Relaxed structures from a DFT study of the Σ67 (337)[1-10] symmetric tilt grain boundary in fluorite CoSi2

They can include metastable forms and reference structures, such as a clean host or a free molecule. Learned potentials proposed many of the starting structures, and made any amorphous part.

One form of the boundary (40 Co and 80 Si atoms), relaxed in r2SCAN:
120
Lattice="3.7587 0 0 -1.8793 15.383 0 0 0 26.2518" pbc="T T T"
Si 1.99 3.722 0.567
Si 0.072 14.5 0.59
Co 1.953 1.428 0.651
Si 0.115 9.843 0.769
Co 0.162 7.555 1.22
Si 0.111 5.271 1.567
Co 1.951 13.793 1.676
Si 0.071 0.735 1.765
Si 1.986 11.488 1.76
Si 2.048 6.906 2.432
Co 1.98 4.6 2.729
Si 1.933 2.287 2.796
Co 0.113 10.735 2.833
Si 0.072 13.073 2.757
Si 0.211 8.481 3.297
Si 1.905 14.638 3.796
Si 0.096 3.915 3.906
Co 0.04 1.596 4.015
Si 2.006 10.119 3.997
Co 2.176 7.9 4.641
Si 1.988 5.485 4.789
Si 0.074 11.65 4.843
Co 0.018 13.922 4.84
Si 1.915 0.807 5.026
Si 0.297 7.042 5.644
Si -0.013 2.527 6.103
Co 0.002 4.884 6.106
Co 1.932 11.042 6.138
Si 1.877 13.41 6.108
Si -0.575 9.122 6.369
Co -0.019 14.297 7.237
Co 1.354 8.294 7.336
Si -0.021 12.006 7.307
Si 1.841 1.198 7.416
Si 1.792 5.819 7.41
Co -0.043 1.992 8.333
Si 1.747 10.491 8.3
Si -0.073 4.294 8.379
Si 1.847 15.003 8.37
Si -0.233 8.874 8.9
Co -0.117 11.138 9.374
Si -0.068 13.471 9.405
Si 1.827 2.707 9.488
Co 1.794 5.027 9.52
Si 1.689 7.306 9.69
Si -0.072 1.095 10.493
Si 1.766 11.89 10.475
Co 1.81 14.172 10.507
Si -0.102 5.676 10.682
Co -0.178 7.965 10.93
Si -0.121 10.257 11.455
Co 1.804 1.807 11.594
Si -0.071 14.87 11.626
Si 1.775 4.115 11.673
Si 1.719 8.637 12.167
Co 1.763 10.928 12.567
Si 1.802 13.26 12.644
Si -0.08 2.525 12.699
Co -0.109 4.844 12.795
Si -0.151 7.139 13.12
Si 1.808 0.883 13.716
Si -0.111 11.661 13.693
Co -0.074 13.955 13.777
Si 1.764 5.54 13.895
Co 1.717 7.828 14.346
Si 1.769 10.112 14.693
Co -0.072 1.59 14.802
Si -0.107 3.895 14.885
Si 1.808 14.648 14.891
Si -0.168 8.477 15.557
Si 1.807 2.31 15.883
Co -0.1 10.783 15.855
Si -0.054 13.096 15.922
Co 1.766 4.648 15.959
Si 1.669 6.902 16.423
Si -0.026 0.745 16.922
Si 1.783 11.468 17.032
Si -0.127 5.264 17.123
Co 1.839 13.787 17.141
Co -0.296 7.483 17.767
Si -0.108 9.898 17.915
Co 1.861 1.46 17.966
Si 1.806 3.733 17.969
Si -0.036 14.576 18.152
Si 1.582 8.341 18.77
Si 0.002 1.973 19.233
Co 1.877 10.499 19.232
Si 1.893 12.856 19.229
Co -0.052 4.341 19.264
Si 2.454 6.261 19.495
Co 1.899 1.086 20.363
Si 1.9 3.377 20.433
Co 0.525 7.089 20.462
Si 0.088 9.564 20.536
Si 0.038 14.185 20.542
Si 0.132 4.892 21.426
Si 0.032 0.38 21.495
Si 1.953 11.089 21.505
Co 1.922 13.391 21.459
Si 2.112 6.509 22.026
Si 1.947 1.912 22.531
Co 1.997 4.245 22.5
Co 0.085 10.356 22.646
Si 0.052 12.676 22.614
Si 0.19 8.077 22.816
Co 0.069 1.211 23.633
Si 0.114 3.493 23.601
Si 1.951 14.288 23.619
Si 1.981 9.707 23.808
Co 2.057 7.418 24.056
Si 2 5.126 24.581
Co 0.076 13.576 24.72
Si 1.95 0.513 24.752
Si 0.104 11.268 24.799
Si 0.16 6.746 25.293
Co 0.116 4.455 25.693
Si 0.078 2.123 25.77
Si 1.959 12.858 25.825
Co 1.988 10.539 25.921
Si 2.031 8.244 26.246

One form of the boundary (40 Co and 80 Si atoms), relaxed in r2SCAN:
120
Lattice="3.7587 0 0 -1.8793 15.383 0 0 0 26.4996" pbc="T T T"
Si 0.086 3.653 0.296
Si 1.94 14.437 0.32
Co 0.056 1.359 0.397
Si 1.988 9.851 0.609
Co 2.008 7.547 0.98
Si 1.961 5.241 1.261
Si 1.933 0.732 1.549
Co 0.06 13.791 1.453
Si 0.108 11.48 1.554
Si 0.129 6.858 2.12
Co 0.067 4.558 2.446
Si 0.04 2.261 2.552
Si 1.941 13.095 2.573
Co 1.997 10.763 2.682
Si 2.086 8.493 3.019
Si 0.02 14.652 3.584
Si 1.944 3.947 3.664
Co 1.909 1.614 3.815
Si 0.12 10.149 3.848
Co 0.243 7.847 4.173
Si 0.059 5.542 4.493
Si 1.969 11.682 4.68
Co 1.892 13.989 4.655
Si 0.027 0.872 4.874
Si 2.16 7.255 5.535
Co 1.876 4.941 5.841
Si 1.872 2.592 5.91
Co 0.078 11.197 5.959
Si 0.003 13.508 5.956
Si 0.224 8.944 6.055
Co 1.877 14.403 7.039
Si -0.026 5.648 7.075
Si 1.916 12.039 7.101
Si -0.035 1.283 7.271
Co -0.298 7.843 7.875
Si -0.143 10.323 8.065
Co 1.84 2.072 8.186
Si 1.82 4.357 8.177
Si -0.018 15.072 8.196
Si 1.664 8.799 8.907
Co 1.752 11.106 9.125
Si 1.82 13.485 9.199
Si -0.046 2.821 9.334
Co -0.093 5.215 9.309
Si -0.113 7.376 10.045
Si -0.108 11.899 10.248
Si 1.817 1.138 10.331
Co -0.06 14.2 10.32
Si 1.778 5.745 10.607
Co 1.763 8.048 11.071
Si 1.784 10.338 11.281
Co -0.066 1.875 11.433
Si -0.096 4.177 11.528
Si 1.818 14.913 11.457
Si -0.116 8.779 12.18
Co -0.09 11.058 12.398
Si -0.06 13.348 12.475
Si 1.81 2.531 12.594
Co 1.777 4.834 12.688
Si 1.756 7.121 13.122
Si 1.793 11.73 13.545
Si -0.061 0.946 13.57
Co 1.824 14.023 13.647
Si -0.109 5.532 13.859
Co -0.128 7.836 14.229
Si -0.082 10.142 14.511
Co 1.819 1.592 14.703
Si 1.772 3.903 14.804
Si -0.053 14.651 14.799
Si 1.75 8.525 15.37
Co 1.812 10.825 15.696
Si -0.062 2.288 15.822
Si 1.84 13.122 15.802
Co -0.118 4.62 15.931
Si -0.207 6.89 16.269
Si 1.859 0.73 16.833
Si -0.065 11.436 16.914
Si 1.759 5.234 17.098
Co -0.03 13.769 17.065
Co 1.636 7.536 17.423
Si 1.82 9.841 17.743
Co -0.013 1.394 17.905
Si -0.089 3.701 17.93
Si 1.853 14.511 18.124
Si -0.281 8.128 18.784
Co 0.003 10.442 19.09
Si 1.876 1.875 19.205
Co 1.802 4.186 19.209
Si 0.008 12.791 19.16
Si 1.655 6.439 19.305
Co 0.002 0.98 20.289
Si 1.906 9.735 20.325
Si -0.037 3.344 20.35
Si 1.914 14.1 20.521
Co 2.178 7.54 21.125
Si 2.022 5.059 21.315
Si 1.897 0.311 21.446
Si 0.06 11.026 21.427
Co 0.039 13.311 21.436
Si 0.215 6.584 22.157
Si 0.059 1.898 22.449
Co 0.127 4.277 22.375
Co 1.972 10.168 22.559
Si 1.925 12.562 22.584
Si 1.992 8.007 23.295
Si 1.987 3.484 23.498
Co 1.939 1.183 23.57
Si 0.063 14.245 23.581
Si 0.101 9.638 23.857
Co 0.116 7.335 24.321
Si 0.096 5.045 24.531
Si 0.061 0.47 24.707
Co 1.945 13.508 24.683
Si 1.975 11.206 24.778
Si 1.995 6.604 25.43
Co 1.969 4.325 25.648
Si 1.939 2.035 25.725
Si 0.069 12.852 25.844
Co 0.103 10.549 25.938
Si 0.123 8.262 26.372

The cleaved cell (82 Co and 164 Si atoms, net moment 1.6 μB), relaxed in r2SCAN with forces of up to 0.15 eV/Å left:
246
Lattice="7.5173 0 0 1.8793 15.383 0 0 0 39.8728" pbc="T T F"
Si 6.643 1.578 6.823
Si 2.815 1.37 6.857
Co 2.821 3.664 7.025
Co 6.595 3.781 6.979
Si 2.838 5.933 7.371
Si 6.551 5.999 7.376
Si 3.03 10.673 7.474
Si 6.371 10.674 7.474
Co 2.815 12.893 7.642
Co 6.585 12.893 7.641
Si 2.93 15.222 7.696
Si 6.46 15.224 7.702
Si 0.949 4.359 8.127
Si 4.701 4.38 8.11
Co 0.945 6.676 8.281
Co 4.688 6.718 8.343
Si 8.454 8.872 8.411
Si 4.691 8.97 8.377
Co 8.456 11.173 8.475
Si 8.459 13.6 8.638
Co 6.574 0.5 8.721
Si 4.7 13.609 8.7
Co 2.817 0.529 9.014
Si 2.819 2.792 9.089
Si 6.578 2.822 9.053
Si 2.81 7.375 9.484
Si 6.582 7.375 9.485
Co 2.793 9.703 9.531
Co 6.594 9.703 9.527
Si 2.905 12.005 9.7
Si 6.492 12.007 9.7
Si 0.89 1.172 9.991
Si 4.747 1.175 9.987
Co 0.923 3.461 10.24
Co 4.716 3.464 10.227
Si 0.938 5.751 10.403
Si 4.697 5.752 10.422
Si 4.696 10.323 10.702
Co 8.457 12.591 10.722
Si 8.454 10.292 10.75
Co 4.699 12.653 10.853
Si 8.455 14.929 10.883
Si 4.699 14.926 11.008
Si 2.822 4.143 11.397
Si 6.577 4.159 11.413
Co 2.817 6.431 11.585
Co 6.577 6.44 11.585
Si 2.82 8.729 11.674
Si 6.572 8.736 11.675
Si 2.788 13.355 11.918
Si 6.61 13.357 11.917
Co 0.905 0.253 12.065
Co 4.731 0.257 12.067
Si 0.94 2.565 12.365
Si 4.698 2.566 12.355
Si 0.94 7.095 12.755
Si 4.696 7.091 12.762
Co 4.696 9.402 12.797
Co 8.456 9.399 12.817
Si 4.696 11.699 12.921
Si 8.456 11.713 12.887
Si 2.818 0.966 13.169
Si 6.579 0.992 13.191
Co 6.574 3.256 13.549
Co 2.824 3.241 13.55
Si 2.819 5.535 13.73
Si 6.575 5.547 13.734
Si 2.821 10.118 13.91
Si 6.576 10.117 13.911
Co 2.81 12.432 13.999
Co 6.586 12.433 13.998
Si 2.82 14.74 14.176
Si 6.577 14.739 14.172
Si 0.942 3.92 14.716
Si 4.699 3.916 14.737
Co 0.941 6.198 14.928
Co 4.697 6.192 14.941
Si 4.693 8.489 14.912
Si 8.454 8.488 14.927
Si 4.698 13.17 15.08
Si 8.458 13.178 15.084
Co 2.822 0.118 15.265
Co 6.577 0.116 15.266
Si 2.824 2.392 15.692
Si 6.572 2.392 15.688
Co 2.82 9.173 16.025
Co 6.572 9.167 16.023
Si 2.82 6.86 16.091
Si 6.578 6.858 16.09
Si 2.815 11.485 16.086
Si 6.575 11.48 16.083
Si 0.942 0.773 16.404
Si 4.7 0.775 16.394
Co 0.94 3.059 16.908
Co 4.701 3.048 16.957
Si 0.94 5.343 17.078
Si 4.695 5.34 17.095
Si 4.699 9.909 17.113
Si 8.454 9.923 17.1
Co 4.705 12.231 17.16
Co 8.445 12.239 17.157
Si 4.709 14.486 17.276
Si 8.444 14.489 17.281
Si 2.818 3.685 18.14
Si 6.583 3.684 18.141
Si 2.818 8.331 18.164
Si 6.573 8.334 18.163
Si 2.817 12.854 18.307
Si 6.575 12.907 18.316
Co 2.81 5.969 18.396
Co 6.587 5.969 18.396
Co 2.82 15.148 18.427
Co 6.578 15.227 18.454
Si 0.94 2.073 18.944
Si 4.697 2.137 19.063
Co 4.696 9.076 19.208
Co 8.454 9.102 19.179
Si 4.714 11.386 19.205
Si 8.437 11.396 19.206
Si 2.803 0.439 19.367
Si 6.595 0.437 19.369
Si 4.7 6.818 19.383
Si 0.94 6.861 19.364
Co 2.735 2.545 20.497
Co 6.662 2.543 20.498
Si 2.684 4.979 20.461
Si 6.709 4.976 20.463
Si 2.812 9.595 20.482
Si 6.582 9.651 20.457
Co 2.821 11.901 20.469
Co 6.571 11.98 20.492
Si 2.818 14.181 20.463
Si 6.572 14.254 20.501
Si 2.811 0.322 21.618
Si 6.588 0.319 21.618
Co 4.706 8.68 21.584
Co 8.445 8.74 21.587
Si 4.702 11.095 21.656
Si 8.447 11.117 21.66
Si 4.698 2.079 21.769
Co 0.94 4.101 21.836
Si 4.7 6.382 21.794
Si 0.938 6.503 21.814
Si 0.94 1.86 21.951
Co 2.821 15.009 22.548
Si 2.82 12.676 22.634
Si 6.579 12.76 22.643
Co 6.579 15.221 22.579
Co 2.798 5.632 22.748
Si 2.823 8.024 22.738
Co 6.598 5.627 22.752
Si 6.57 8.018 22.751
Si 2.879 3.364 22.945
Si 6.518 3.361 22.946
Si 4.703 9.605 23.75
Co 4.712 11.952 23.722
Co 8.445 11.955 23.729
Si 4.701 14.231 23.67
Si 8.455 14.233 23.673
Si 8.453 9.615 23.756
Co 4.698 2.554 24.025
Si 4.697 4.95 23.973
Co 0.94 2.712 24.075
Si 0.94 5.032 24.064
Si 0.94 0.428 24.66
Si 4.699 0.381 24.742
Si 2.821 11.201 24.83
Si 6.577 11.191 24.839
Co 2.822 8.893 24.858
Co 6.573 8.885 24.87
Si 2.817 6.594 24.95
Si 6.578 6.588 24.952
Si 2.804 2.027 25.344
Si 6.593 2.029 25.343
Co 4.688 15.116 25.746
Co 8.468 15.121 25.748
Si 4.697 12.81 25.864
Si 8.46 12.814 25.866
Si 4.694 8.186 26.017
Si 8.459 8.206 26.018
Co 0.939 5.906 26.126
Co 4.695 5.862 26.062
Si 4.698 3.576 26.248
Si 0.94 3.612 26.298
Si 2.819 14.38 26.845
Si 6.578 14.381 26.856
Si 2.821 9.777 27.01
Si 6.576 9.779 27.015
Co 2.819 12.086 26.971
Co 6.579 12.092 26.973
Si 2.823 5.22 27.284
Si 6.57 5.221 27.284
Co 2.822 2.926 27.428
Co 6.573 2.927 27.429
Si 2.818 0.656 27.803
Si 6.576 0.657 27.805
Si 4.698 11.38 28.07
Si 8.458 11.39 28.074
Si 4.697 6.781 28.226
Co 4.697 9.076 28.151
Co 8.457 9.09 28.155
Si 0.939 6.803 28.265
Si 0.939 2.247 28.62
Si 4.698 2.248 28.618
Co 2.817 15.323 28.926
Co 6.575 15.322 28.929
Si 2.816 13.018 29.073
Si 6.575 13.017 29.079
Si 2.819 8.407 29.319
Si 6.576 8.407 29.319
Co 2.821 6.119 29.409
Co 6.573 6.12 29.409
Si 2.823 3.819 29.558
Si 6.579 3.819 29.558
Si 4.696 14.644 30.041
Si 8.455 14.647 30.042
Si 4.698 10.012 30.244
Si 8.457 10.016 30.249
Co 4.693 12.32 30.207
Co 8.453 12.324 30.213
Si 0.937 5.443 30.562
Si 4.696 5.441 30.564
Co 4.701 3.15 30.723
Co 0.943 3.152 30.723
Si 0.944 0.897 30.981
Si 4.702 0.896 30.983
Si 2.813 11.586 31.326
Si 6.57 11.586 31.325
Co 2.818 9.354 31.431
Co 6.577 9.355 31.43
Si 2.817 6.998 31.534
Si 6.574 6.999 31.534
Si 2.821 2.488 31.962
Si 6.579 2.49 31.962
Co 2.823 0.191 32.158
Co 6.583 0.197 32.157
Si 4.699 13.303 32.213
Si 8.46 13.309 32.217
Si 4.697 8.593 32.363
Si 8.455 8.592 32.362
Co 0.937 6.343 32.638
Co 4.694 6.342 32.64
Si 0.936 4.103 32.765
Si 4.693 4.099 32.769
Si 2.823 14.799 33.05
Si 6.584 14.796 33.049

The cleaved cell (82 Co and 164 Si atoms, net moment 1 μB), relaxed in r2SCAN:
246
Lattice="7.5173 0 0 1.8793 15.383 0 0 0 39.8728" pbc="T T F"
Si 6.743 1.592 6.614
Si 3.016 1.419 6.831
Co 2.82 3.7 6.825
Co 6.586 3.756 6.818
Si 2.808 5.965 7.193
Si 6.589 5.999 7.2
Si 6.533 15.275 7.625
Si 3.268 15.322 7.666
Si 4.699 4.339 7.937
Si 0.933 4.411 7.916
Co 4.696 6.617 8.184
Co 0.945 6.701 8.165
Si 8.446 8.928 8.223
Co 6.807 0.295 8.407
Si 4.7 8.851 8.415
Co 8.461 11.242 8.536
Si 8.512 13.464 8.504
Si 4.857 13.857 8.557
Si 6.645 2.822 8.849
Si 2.751 2.968 8.892
Co 3.091 0.804 9.186
Si 2.818 7.342 9.318
Si 6.578 7.351 9.316
Co 2.8 9.639 9.363
Co 6.59 9.658 9.368
Si 2.843 11.854 9.534
Si 6.545 11.88 9.509
Si 5.162 1.133 9.731
Si 0.94 1.205 9.868
Co 4.679 3.33 10.058
Co 0.898 3.492 10.075
Si 4.686 5.688 10.267
Si 0.926 5.77 10.265
Si 4.696 10.288 10.519
Co 4.684 12.635 10.461
Si 8.456 10.279 10.625
Co 8.446 12.617 10.629
Si 8.516 14.88 10.742
Si 4.626 14.84 10.913
Si 6.546 4.141 11.264
Si 2.808 4.152 11.256
Co 2.822 6.42 11.431
Co 6.548 6.409 11.432
Si 2.819 8.721 11.503
Si 6.563 8.722 11.501
Si 2.805 13.308 11.739
Si 6.566 13.343 11.704
Co 4.659 0.318 11.768
Co 0.896 0.247 11.923
Si 0.926 2.573 12.212
Si 4.689 2.601 12.254
Si 0.928 7.078 12.595
Si 4.687 7.101 12.602
Co 4.692 9.418 12.629
Co 8.447 9.379 12.661
Si 4.693 11.723 12.674
Si 8.45 11.694 12.748
Si 2.801 0.983 13.033
Si 6.536 0.986 13
Co 2.811 3.251 13.397
Co 6.565 3.25 13.399
Si 2.804 5.543 13.583
Si 6.57 5.543 13.587
Si 6.565 10.121 13.746
Si 2.814 10.106 13.751
Co 2.824 12.426 13.82
Co 6.561 12.457 13.792
Si 6.561 14.763 13.934
Si 2.812 14.729 14.016
Si 0.93 3.921 14.567
Si 4.689 3.925 14.591
Si 4.689 8.499 14.744
Co 0.93 6.197 14.78
Co 4.687 6.199 14.78
Si 8.451 8.486 14.766
Si 4.695 13.173 14.905
Si 8.446 13.172 14.896
Co 2.822 0.106 15.092
Co 6.552 0.111 15.067
Si 2.808 2.388 15.533
Si 6.565 2.389 15.535
Si 2.811 6.867 15.931
Si 6.567 6.867 15.929
Co 2.814 9.177 15.868
Co 6.568 9.179 15.86
Si 2.809 11.486 15.915
Si 6.57 11.496 15.894
Si 0.926 0.761 16.227
Si 4.689 0.771 16.219
Co 4.689 3.042 16.801
Co 0.929 3.053 16.758
Si 0.934 5.341 16.921
Si 4.688 5.341 16.935
Si 4.694 9.918 16.938
Si 8.447 9.937 16.925
Co 4.699 12.236 16.985
Co 8.439 12.252 16.978
Si 4.7 14.492 17.112
Si 8.434 14.503 17.102
Si 2.807 3.685 17.985
Si 6.571 3.684 17.985
Si 2.812 8.332 18
Si 6.567 8.338 17.995
Si 2.811 12.866 18.13
Si 6.569 12.92 18.136
Co 2.803 5.97 18.236
Co 6.578 5.971 18.232
Co 2.809 15.16 18.261
Co 6.57 15.243 18.289
Si 0.929 2.08 18.796
Si 4.687 2.145 18.912
Co 4.693 9.083 19.031
Co 8.447 9.113 19.004
Si 4.706 11.394 19.033
Si 8.43 11.409 19.029
Si 2.793 0.442 19.205
Si 6.586 0.44 19.206
Si 4.693 6.827 19.218
Si 0.931 6.871 19.197
Co 6.651 2.549 20.339
Co 2.727 2.551 20.338
Si 2.68 4.981 20.298
Si 6.697 4.98 20.299
Si 2.807 9.608 20.306
Si 6.575 9.663 20.283
Co 2.813 11.912 20.292
Co 6.563 11.993 20.314
Si 2.807 14.191 20.296
Si 6.563 14.267 20.334
Co 4.699 8.69 21.408
Co 8.437 8.748 21.41
Si 2.801 0.328 21.458
Si 6.576 0.327 21.458
Si 4.694 11.109 21.481
Si 8.439 11.129 21.482
Si 4.688 2.085 21.611
Si 4.692 6.391 21.627
Si 0.93 6.51 21.647
Co 0.932 4.109 21.67
Si 0.93 1.868 21.787
Co 2.81 15.019 22.388
Co 6.568 15.23 22.422
Si 2.811 12.688 22.459
Si 6.571 12.772 22.468
Co 2.791 5.641 22.583
Co 6.589 5.636 22.586
Si 2.816 8.032 22.558
Si 6.562 8.027 22.571
Si 2.869 3.371 22.785
Si 6.511 3.368 22.785
Co 4.703 11.964 23.548
Si 4.691 14.244 23.513
Si 8.445 14.246 23.515
Si 4.695 9.616 23.57
Si 8.446 9.624 23.575
Co 8.436 11.967 23.553
Si 4.688 4.956 23.809
Co 4.69 2.563 23.863
Co 0.933 2.72 23.912
Si 0.932 5.037 23.898
Si 0.933 0.438 24.503
Si 4.692 0.394 24.586
Si 2.811 11.209 24.648
Co 2.814 8.899 24.675
Co 6.565 8.892 24.687
Si 6.568 11.201 24.656
Si 2.811 6.599 24.78
Si 6.572 6.593 24.782
Si 2.795 2.04 25.187
Si 6.585 2.042 25.185
Co 4.681 15.134 25.593
Co 8.461 15.137 25.594
Si 4.69 12.824 25.691
Si 8.453 12.826 25.693
Si 4.685 8.186 25.823
Si 8.45 8.205 25.825
Co 4.689 5.866 25.898
Co 0.933 5.908 25.96
Si 0.933 3.613 26.139
Si 4.691 3.581 26.092
Si 2.812 14.396 26.691
Si 6.571 14.398 26.701
Si 2.814 9.791 26.826
Si 6.569 9.795 26.829
Co 2.813 12.095 26.781
Co 6.572 12.102 26.784
Si 2.815 5.229 27.121
Si 6.563 5.228 27.121
Co 2.815 2.937 27.276
Co 6.567 2.936 27.275
Si 2.814 0.662 27.661
Si 6.572 0.661 27.663
Co 4.692 9.081 27.945
Si 4.691 11.389 27.888
Si 8.45 11.397 27.89
Co 8.448 9.094 27.95
Si 0.933 6.811 28.092
Si 4.692 6.792 28.056
Si 0.932 2.263 28.469
Si 4.69 2.264 28.468
Co 2.814 15.338 28.782
Co 6.571 15.339 28.787
Si 2.813 13.04 28.888
Si 6.572 13.04 28.894
Si 2.812 8.408 29.103
Si 6.568 8.408 29.112
Co 2.816 6.123 29.248
Co 6.567 6.123 29.247
Si 2.814 3.828 29.406
Si 6.568 3.828 29.405
Si 4.691 14.633 29.918
Si 8.451 14.633 29.917
Co 4.692 12.328 30.008
Co 8.449 12.33 30.01
Si 4.693 10.002 30.064
Si 8.444 10.006 30.069
Si 0.932 5.491 30.407
Si 4.69 5.488 30.408
Co 0.932 3.18 30.576
Co 4.69 3.176 30.581
Si 0.936 0.91 30.832
Si 4.695 0.908 30.838
Si 2.811 11.648 31.131
Si 6.57 11.647 31.132
Co 2.809 9.361 31.175
Co 6.566 9.356 31.196
Si 2.811 7.033 31.376
Si 6.567 7.027 31.376
Si 2.81 2.509 31.8
Si 6.571 2.508 31.799
Co 2.812 0.221 32
Co 6.575 0.221 31.999
Si 4.693 13.227 32.136
Si 8.451 13.227 32.139
Si 4.678 8.702 32.412
Si 8.454 8.704 32.412
Co 0.93 6.418 32.497
Co 4.687 6.415 32.499
Si 0.945 4.175 32.573
Si 4.711 4.174 32.575
Si 2.812 14.782 32.908
Si 6.572 14.787 32.909
Co 2.815 12.518 33.205
Co 6.571 12.525 33.208
Si 2.809 10.241 33.257
Si 6.568 10.254 33.259
